Relaxed surfaces of Fe17NiMoAs10 (P2)

Miller indices refer to the conventional cell with roughly a = 8.3 Å, b = 6.0 Å, c = 8.2 Å, beta = 91.5°. A slab's termination, or an adsorbate's site, needn't be the most stable one. Unless it was free, the lattice is the bulk crystal's, which may come from another functional.

A (010) slab (20 As, 34 Fe, 2 Mo and 2 Ni atoms, net moment 96.5 μB), relaxed in r2SCAN with the first 19 atoms held:
58
Lattice="8.4091 0 0 0.1946 8.18 0 0 0 24.3395" pbc="T T F"
As 4.302 4.09 10.792
As 0.842 2.45 10.929
As 7.761 5.73 10.929
As 5.945 0.826 10.981
As 2.659 7.354 10.981
Fe 3.318 1.635 11.07
Fe 6.724 3.294 11.068
Fe 1.879 4.886 11.068
Fe 5.285 6.545 11.07
Mo 4.302 4.09 13.27
Fe 0.963 2.324 13.447
Fe 7.64 5.856 13.447
As 0 0 13.492
Fe 6.001 0.833 13.472
Fe 2.603 7.347 13.472
As 3.448 1.625 13.554
As 6.837 3.345 13.572
As 1.767 4.835 13.572
As 5.155 6.555 13.554
As 0 0 7.412
As 3.437 1.607 7.395
As 6.859 3.346 7.445
Mo 4.302 4.09 7.438
As 1.745 4.834 7.445
As 5.167 6.573 7.395
Fe 6.021 0.899 7.55
Fe 0.952 2.311 7.591
Fe 7.652 5.869 7.591
Fe 2.582 7.281 7.55
Fe 5.153 2.412 9.204
Fe 2.59 3.208 9.239
Fe 6.013 4.972 9.239
Fe 3.45 5.768 9.204
Fe 4.205 0 9.315
Fe 1.667 0.745 9.295
Fe 7.631 1.631 9.298
Ni 0.097 4.09 9.26
Fe 0.972 6.549 9.298
Fe 6.937 7.435 9.295
Fe 5.117 2.444 15.224
Ni 0.097 4.09 15.183
Fe 3.486 5.736 15.224
Fe 4.205 0 15.279
Fe 1.619 0.747 15.319
Fe 7.621 1.625 15.286
Fe 2.599 3.227 15.258
Fe 6.005 4.953 15.258
Fe 0.983 6.555 15.286
Fe 6.985 7.433 15.319
Fe 3.249 1.555 16.916
Fe 6.728 3.252 16.909
Fe 1.876 4.928 16.909
Fe 5.355 6.625 16.916
As 0.844 2.519 16.97
As 4.302 4.09 17.009
As 7.759 5.661 16.97
As 5.882 0.868 17.066
As 2.722 7.312 17.066

A (010) slab (20 As, 34 Fe, 2 Mo and 2 Ni atoms, net moment 96.8 μB), relaxed in r2SCAN with the first 29 atoms held:
58
Lattice="8.4091 0 0 0.1946 8.18 0 0 0 24.3395" pbc="T T F"
As 3.437 1.607 6.145
As 5.167 6.573 6.145
As 0 0 6.162
As 6.859 3.346 6.195
Mo 4.302 4.09 6.188
As 1.745 4.834 6.195
Fe 6.021 0.899 6.3
Fe 0.952 2.311 6.341
Fe 7.652 5.869 6.341
Fe 2.582 7.281 6.3
Fe 1.667 0.745 8.045
Fe 7.631 1.631 8.048
Fe 5.153 2.412 7.954
Fe 2.59 3.208 7.989
Ni 0.097 4.09 8.01
Fe 6.013 4.972 7.989
Fe 3.45 5.768 7.954
Fe 0.972 6.549 8.048
Fe 6.937 7.435 8.045
Fe 4.205 0 8.065
As 4.302 4.09 9.542
As 5.945 0.826 9.731
As 0.842 2.45 9.679
As 7.761 5.73 9.679
As 2.659 7.354 9.731
Fe 3.318 1.635 9.82
Fe 6.724 3.294 9.818
Fe 1.879 4.886 9.818
Fe 5.285 6.545 9.82
Mo 4.302 4.09 12.036
Fe 5.923 0.984 12.23
Fe 0.919 2.305 12.212
Fe 7.684 5.875 12.212
Fe 2.681 7.196 12.23
As 0 0 12.304
As 3.389 1.628 12.31
As 6.835 3.378 12.323
As 1.769 4.802 12.323
As 5.215 6.552 12.31
Fe 4.205 0 14.017
Fe 7.597 1.641 14.045
Fe 5.087 2.476 13.996
Fe 2.587 3.224 14.04
Ni 0.097 4.09 13.962
Fe 6.017 4.956 14.04
Fe 3.516 5.704 13.996
Fe 1.006 6.539 14.045
Fe 1.611 0.749 14.093
Fe 6.992 7.431 14.093
Fe 3.241 1.539 15.679
As 0.831 2.522 15.746
Fe 6.718 3.254 15.691
Fe 1.886 4.926 15.691
As 7.772 5.658 15.746
Fe 5.362 6.641 15.679
As 5.875 0.875 15.824
As 4.302 4.09 15.81
As 2.728 7.305 15.824

A (010) slab (20 As, 34 Fe, 2 Mo and 2 Ni atoms, net moment 96.5 μB), relaxed in r2SCAN with the first 29 atoms held:
58
Lattice="8.4091 0 0 0.1946 8.18 0 0 0 24.3395" pbc="T T F"
As 5.882 0.868 6.023
As 2.722 7.312 6.023
As 0.844 2.519 6.12
As 4.302 4.09 6.081
As 7.759 5.661 6.12
Fe 3.249 1.555 6.174
Fe 6.728 3.252 6.18
Fe 1.876 4.928 6.18
Fe 5.355 6.625 6.174
Fe 4.205 0 7.811
Fe 1.619 0.747 7.77
Fe 7.621 1.625 7.804
Fe 2.599 3.227 7.831
Fe 6.005 4.953 7.831
Fe 0.983 6.555 7.804
Fe 6.985 7.433 7.77
Fe 5.117 2.444 7.866
Ni 0.097 4.09 7.907
Fe 3.486 5.736 7.866
As 3.448 1.625 9.535
As 6.837 3.345 9.517
As 1.767 4.835 9.517
As 5.155 6.555 9.535
As 0 0 9.598
Fe 6.001 0.833 9.618
Fe 0.963 2.324 9.643
Fe 7.64 5.856 9.643
Fe 2.603 7.347 9.618
Mo 4.302 4.09 9.82
Fe 3.331 1.65 12.022
Fe 6.724 3.331 12.022
Fe 1.879 4.849 12.022
Fe 5.272 6.53 12.022
As 5.934 0.84 12.115
As 2.67 7.34 12.115
As 0.843 2.44 12.172
As 7.76 5.74 12.172
As 4.302 4.09 12.309
Fe 4.205 0 13.776
Fe 1.666 0.738 13.794
Fe 7.626 1.637 13.797
Ni 0.097 4.09 13.84
Fe 0.977 6.543 13.797
Fe 6.937 7.442 13.794
Fe 5.155 2.413 13.897
Fe 2.591 3.204 13.86
Fe 6.013 4.976 13.86
Fe 3.449 5.767 13.897
Fe 6.025 0.889 15.544
Fe 0.951 2.306 15.503
Fe 7.652 5.874 15.503
Fe 2.579 7.291 15.544
As 0 0 15.684
As 3.435 1.602 15.701
As 6.858 3.347 15.653
Mo 4.302 4.09 15.66
As 1.745 4.833 15.653
As 5.169 6.578 15.701

A (010) slab with H added as an adsorbate (20 As, 34 Fe, 1 H, 2 Mo and 2 Ni atoms, net moment 95.4 μB), relaxed in r2SCAN with the first 29 atoms held:
59
Lattice="0.1946 8.18 0 -8.4091 0 0 0 0 24.3395" pbc="T T F"
As -2.527 0.868 6.023
As -5.687 7.312 6.023
As -7.565 2.519 6.12
As -4.107 4.09 6.081
As -0.65 5.661 6.12
Fe -5.16 1.555 6.174
Fe -1.681 3.252 6.18
Fe -6.533 4.928 6.18
Fe -3.054 6.625 6.174
Fe -4.205 0 7.811
Fe -6.79 0.747 7.77
Fe -0.788 1.625 7.804
Fe -5.81 3.227 7.831
Fe -2.404 4.953 7.831
Fe -7.426 6.555 7.804
Fe -1.424 7.433 7.77
Fe -3.292 2.444 7.866
Ni 0.097 4.09 7.907
Fe -4.923 5.736 7.866
As -4.961 1.625 9.535
As -1.572 3.345 9.517
As -6.642 4.835 9.517
As -3.254 6.555 9.535
As 0 0 9.598
Fe -2.408 0.833 9.618
Fe -7.446 2.324 9.643
Fe -0.769 5.856 9.643
Fe -5.806 7.347 9.618
Mo -4.107 4.09 9.82
Fe -5.084 1.616 12.016
Fe -1.684 3.297 12.016
Fe -6.525 4.819 12.016
Fe -3.127 6.499 12.016
As -2.47 0.809 12.105
As -5.74 7.313 12.105
As -7.569 2.411 12.162
As -0.641 5.715 12.16
As -4.105 4.06 12.334
Fe -6.751 0.71 13.782
Fe -0.782 1.604 13.789
Fe -5.824 3.164 13.847
Ni -8.31 4.063 13.824
Fe -2.385 4.957 13.847
Fe -7.428 6.518 13.789
Fe -1.461 7.413 13.782
Fe -4.008 8.151 13.764
Fe -3.243 2.37 13.891
Fe -4.966 5.751 13.89
Fe -2.387 0.844 15.536
Fe -7.457 2.283 15.494
Fe -0.754 5.841 15.495
Fe -5.822 7.279 15.535
As -1.548 3.314 15.631
As -6.661 4.809 15.631
As -4.979 1.575 15.685
Mo -4.105 4.061 15.676
As -3.231 6.547 15.685
As -8.212 8.151 15.677
H -4.104 4.061 17.387

A (010) slab with S added as an adsorbate (20 As, 34 Fe, 2 Mo, 2 Ni and 1 S atoms, net moment 96.2 μB), relaxed in r2SCAN with the first 29 atoms held:
59
Lattice="0.1946 8.18 0 -8.4091 0 0 0 0 24.3395" pbc="T T F"
As -2.527 0.868 6.023
As -5.687 7.312 6.023
As -7.565 2.519 6.12
As -4.107 4.09 6.081
As -0.65 5.661 6.12
Fe -5.16 1.555 6.174
Fe -1.681 3.252 6.18
Fe -6.533 4.928 6.18
Fe -3.054 6.625 6.174
Fe -4.205 0 7.811
Fe -6.79 0.747 7.77
Fe -0.788 1.625 7.804
Fe -5.81 3.227 7.831
Fe -2.404 4.953 7.831
Fe -7.426 6.555 7.804
Fe -1.424 7.433 7.77
Fe -3.292 2.444 7.866
Ni 0.097 4.09 7.907
Fe -4.923 5.736 7.866
As -4.961 1.625 9.535
As -1.572 3.345 9.517
As -6.642 4.835 9.517
As -3.254 6.555 9.535
As 0 0 9.598
Fe -2.408 0.833 9.618
Fe -7.446 2.324 9.643
Fe -0.769 5.856 9.643
Fe -5.806 7.347 9.618
Mo -4.107 4.09 9.82
Fe -5.108 1.621 12.035
Fe -1.704 3.331 12.006
Fe -6.511 4.849 12.006
Fe -3.107 6.559 12.035
As -2.49 0.865 12.127
As -5.724 7.315 12.127
As -7.593 2.443 12.152
As -0.622 5.737 12.152
As -4.107 4.09 12.303
Fe -4.205 0 13.787
Fe -6.807 0.737 13.765
Fe -0.82 1.667 13.808
Fe -5.823 3.189 13.837
Ni 0.097 4.09 13.788
Fe -2.391 4.991 13.837
Fe -7.394 6.513 13.808
Fe -1.407 7.443 13.765
Fe -3.302 2.471 13.918
Fe -4.912 5.709 13.918
Fe -2.403 0.896 15.522
Fe -7.44 2.306 15.495
Fe -0.774 5.874 15.495
Fe -5.812 7.284 15.522
As -1.591 3.382 15.613
As -6.623 4.798 15.613
As 0 0 15.681
As -4.976 1.623 15.656
As -3.238 6.557 15.656
Mo -4.107 4.09 16.137
S -4.107 4.09 18.27

A (010) slab with H added as an adsorbate (20 As, 34 Fe, 1 H, 2 Mo and 2 Ni atoms, net moment 95.3 μB), relaxed in r2SCAN with the first 29 atoms held:
59
Lattice="0.1946 8.18 0 -8.4091 0 0 0 0 24.3395" pbc="T T F"
As -2.527 0.868 6.023
As -5.687 7.312 6.023
As -7.565 2.519 6.12
As -4.107 4.09 6.081
As -0.65 5.661 6.12
Fe -5.16 1.555 6.174
Fe -1.681 3.252 6.18
Fe -6.533 4.928 6.18
Fe -3.054 6.625 6.174
Fe -4.205 0 7.811
Fe -6.79 0.747 7.77
Fe -0.788 1.625 7.804
Fe -5.81 3.227 7.831
Fe -2.404 4.953 7.831
Fe -7.426 6.555 7.804
Fe -1.424 7.433 7.77
Fe -3.292 2.444 7.866
Ni 0.097 4.09 7.907
Fe -4.923 5.736 7.866
As -4.961 1.625 9.535
As -1.572 3.345 9.517
As -6.642 4.835 9.517
As -3.254 6.555 9.535
As 0 0 9.598
Fe -2.408 0.833 9.618
Fe -7.446 2.324 9.643
Fe -0.769 5.856 9.643
Fe -5.806 7.347 9.618
Mo -4.107 4.09 9.82
Fe -5.132 1.678 12.031
Fe -1.682 3.319 11.996
Fe -6.533 4.861 11.996
Fe -3.082 6.502 12.031
As -2.5 0.838 12.111
As -5.715 7.342 12.111
As -7.59 2.436 12.162
As -0.624 5.744 12.162
As -4.107 4.09 12.333
Fe -4.205 0 13.763
Fe -6.755 0.748 13.786
Fe -0.85 1.653 13.791
Fe -5.849 3.248 13.849
Ni 0.097 4.09 13.786
Fe -2.365 4.932 13.849
Fe -7.364 6.527 13.791
Fe -1.459 7.432 13.786
Fe -3.281 2.405 13.914
Fe -4.933 5.775 13.914
Fe -2.71 0.703 15.543
Fe -7.522 2.332 15.461
Fe -0.693 5.848 15.461
Fe -5.504 7.477 15.543
As 0 0 15.587
As -1.57 3.303 15.629
As -6.644 4.877 15.629
Mo -4.107 4.09 15.739
As -5.044 1.691 15.759
As -3.171 6.489 15.759
H -4.107 4.09 17.45

A (010) slab (20 As, 34 Fe, 2 Mo and 2 Ni atoms, net moment 96.5 μB), relaxed in r2SCAN with the first 29 atoms held:
58
Lattice="0.1946 8.18 0 -8.4091 0 0 0 0 24.3395" pbc="T T F"
As -2.527 0.868 6.023
As -5.687 7.312 6.023
As -7.565 2.519 6.12
As -4.107 4.09 6.081
As -0.65 5.661 6.12
Fe -5.16 1.555 6.174
Fe -1.681 3.252 6.18
Fe -6.533 4.928 6.18
Fe -3.054 6.625 6.174
Fe -4.205 0 7.811
Fe -6.79 0.747 7.77
Fe -0.788 1.625 7.804
Fe -5.81 3.227 7.831
Fe -2.404 4.953 7.831
Fe -7.426 6.555 7.804
Fe -1.424 7.433 7.77
Fe -3.292 2.444 7.866
Ni 0.097 4.09 7.907
Fe -4.923 5.736 7.866
As -4.961 1.625 9.535
As -1.572 3.345 9.517
As -6.642 4.835 9.517
As -3.254 6.555 9.535
As 0 0 9.598
Fe -2.408 0.833 9.618
Fe -7.446 2.324 9.643
Fe -0.769 5.856 9.643
Fe -5.806 7.347 9.618
Mo -4.107 4.09 9.82
Fe -5.13 1.677 12.037
Fe -1.677 3.324 12.001
Fe -6.538 4.855 12.001
Fe -3.084 6.503 12.037
As -2.504 0.845 12.122
As -5.71 7.335 12.122
As -7.587 2.437 12.174
As -0.627 5.743 12.174
As -4.107 4.09 12.306
Fe -4.205 0 13.777
Fe -6.751 0.747 13.796
Fe -0.851 1.658 13.802
Ni 0.097 4.09 13.804
Fe -7.363 6.522 13.802
Fe -1.464 7.433 13.796
Fe -3.289 2.422 13.924
Fe -5.837 3.255 13.863
Fe -2.377 4.925 13.863
Fe -4.925 5.758 13.924
Fe -7.523 2.329 15.471
Fe -0.691 5.851 15.471
As 0 0 15.593
Fe -2.718 0.712 15.555
As -1.57 3.304 15.65
As -6.645 4.876 15.65
Fe -5.496 7.468 15.555
Mo -4.107 4.09 15.721
As -5.049 1.69 15.785
As -3.165 6.49 15.785
